Relaxed structures: P213 FeSi(110) on F-43m CdTe(110)

1 cell of FeSi(110) on 1 of CdTe(110), with [001] along [1-10]; the film is strained by +4.9% and +4.9% in the plane and −2.6% along its normal. The learned potential PET-MAD placed the film on the substrate, for up to three pairs of terminations. DFT then relaxed up to 6 Å on each side of the interface, with the rest of the substrate held and the rest of the film rigid, and the same atoms of each slab alone.

The interface (10 Cd, 32 Fe, 32 Si and 10 Te atoms), relaxed in r2SCAN+rVV10:
84
Lattice="4.6152 0 0 0 6.5269 0 0 0 60.48" pbc="T T F"
Te 4.613 5.041 7.288
Cd 2.304 3.733 8.094
Cd 4.614 6.459 9.708
Te 2.305 1.579 9.836
Cd 2.308 3.264 12.098
Te 0 4.895 12.098
Cd 0 0 14.406
Te 2.308 1.632 14.406
Cd 2.308 3.264 16.714
Te 0 4.895 16.714
Cd 0 0 19.021
Te 2.308 1.632 19.021
Cd 2.308 3.264 21.329
Te 0 4.895 21.329
Cd 0 0 23.637
Te 2.308 1.632 23.637
Cd 2.234 3.23 25.949
Te 4.583 4.866 25.891
Te 3.509 1.849 28.197
Cd 4.464 5.619 28.609
Si 2.077 4.042 29.585
Fe 4.492 3.313 30.05
Si 1.218 1.425 30.24
Fe 3.438 0.914 30.7
Fe 1.169 5.722 30.874
Si 3.547 5.174 31.479
Fe 2.189 3.203 31.615
Si 4.333 2.481 32.153
Si 2.075 0.814 32.534
Fe 4.487 0.096 33.071
Si 1.241 4.721 33.078
Fe 3.428 4.1 33.776
Fe 1.123 2.48 33.913
Si 3.544 1.881 34.595
Fe 2.198 6.494 34.596
Si 4.345 5.718 35.148
Si 2.038 4.131 35.56
Si 1.249 1.448 36.115
Fe 4.512 3.335 36.111
Fe 3.423 0.819 36.81
Fe 1.114 5.763 36.926
Fe 2.202 3.252 37.626
Si 3.557 5.133 37.62
Si 4.345 2.455 38.176
Si 2.038 0.867 38.587
Fe 4.512 0.072 39.139
Si 1.249 4.712 39.143
Fe 3.423 4.082 39.838
Fe 1.114 2.499 39.954
Si 3.557 1.87 40.648
Fe 2.202 6.515 40.653
Si 4.345 5.718 41.204
Si 2.038 4.131 41.615
Si 1.249 1.448 42.17
Fe 4.512 3.335 42.166
Fe 3.423 0.819 42.866
Fe 1.114 5.763 42.981
Fe 2.202 3.252 43.681
Si 3.557 5.133 43.675
Si 4.345 2.455 44.232
Si 2.038 0.867 44.643
Fe 4.512 0.072 45.194
Si 1.249 4.712 45.198
Fe 3.423 4.082 45.894
Fe 1.114 2.499 46.009
Si 3.557 1.87 46.703
Fe 2.202 6.515 46.709
Si 4.345 5.718 47.259
Si 2.038 4.131 47.671
Si 1.24 1.446 48.214
Fe 4.512 3.342 48.214
Fe 3.426 0.834 48.882
Fe 1.114 5.752 49.027
Fe 2.19 3.254 49.742
Si 3.559 5.119 49.741
Si 4.375 2.495 50.28
Si 2.037 0.841 50.643
Fe 4.506 0.14 51.168
Si 1.229 4.641 51.426
Fe 3.472 4.121 51.911
Fe 1.131 2.385 52.043
Si 3.438 1.857 52.585
Fe 2.159 6.423 52.649
Si 4.432 5.848 53.221

The strained slab of P213 FeSi(110) alone (32 Fe and 32 Si atoms), relaxed in r2SCAN+rVV10:
64
Lattice="4.6152 0 0 0 6.5269 0 0 0 38.4" pbc="T T F"
Si 2.171 3.884 7.342
Fe 4.479 3.397 7.946
Si 1.103 1.415 7.966
Fe 3.403 0.9 8.551
Fe 1.131 5.669 8.667
Si 3.492 5.18 9.184
Fe 2.189 3.169 9.44
Si 4.345 2.461 9.954
Si 2.039 0.821 10.313
Fe 4.482 0.059 10.852
Si 1.226 4.703 10.859
Fe 3.41 4.086 11.572
Fe 1.111 2.461 11.726
Si 3.522 1.864 12.38
Fe 2.184 6.475 12.386
Si 4.329 5.7 12.939
Si 2.022 4.112 13.351
Si 1.233 1.43 13.906
Fe 4.497 3.317 13.902
Fe 3.407 0.8 14.601
Fe 1.099 5.744 14.717
Fe 2.186 3.233 15.416
Si 3.542 5.115 15.411
Si 4.329 2.437 15.967
Si 2.022 0.849 16.378
Fe 4.497 0.054 16.929
Si 1.233 4.694 16.933
Fe 3.407 4.064 17.629
Fe 1.099 2.481 17.744
Si 3.542 1.852 18.439
Fe 2.186 6.497 18.444
Si 4.329 5.7 18.995
Si 2.022 4.112 19.406
Si 1.233 1.43 19.961
Fe 4.497 3.317 19.957
Fe 3.407 0.8 20.657
Fe 1.099 5.744 20.772
Fe 2.186 3.233 21.472
Si 3.542 5.115 21.466
Si 4.329 2.437 22.022
Si 2.022 0.849 22.434
Fe 4.497 0.054 22.985
Si 1.233 4.694 22.989
Fe 3.407 4.064 23.684
Fe 1.099 2.481 23.8
Si 3.542 1.852 24.494
Fe 2.186 6.497 24.5
Si 4.329 5.7 25.05
Si 2.022 4.112 25.462
Si 1.225 1.427 26.005
Fe 4.497 3.324 26.005
Fe 3.41 0.816 26.673
Fe 1.099 5.734 26.817
Fe 2.175 3.236 27.533
Si 3.544 5.101 27.532
Si 4.359 2.477 28.071
Si 2.022 0.822 28.434
Fe 4.491 0.121 28.959
Si 1.213 4.622 29.217
Fe 3.456 4.103 29.702
Fe 1.115 2.366 29.834
Si 3.423 1.838 30.376
Fe 2.143 6.404 30.44
Si 4.417 5.83 31.012
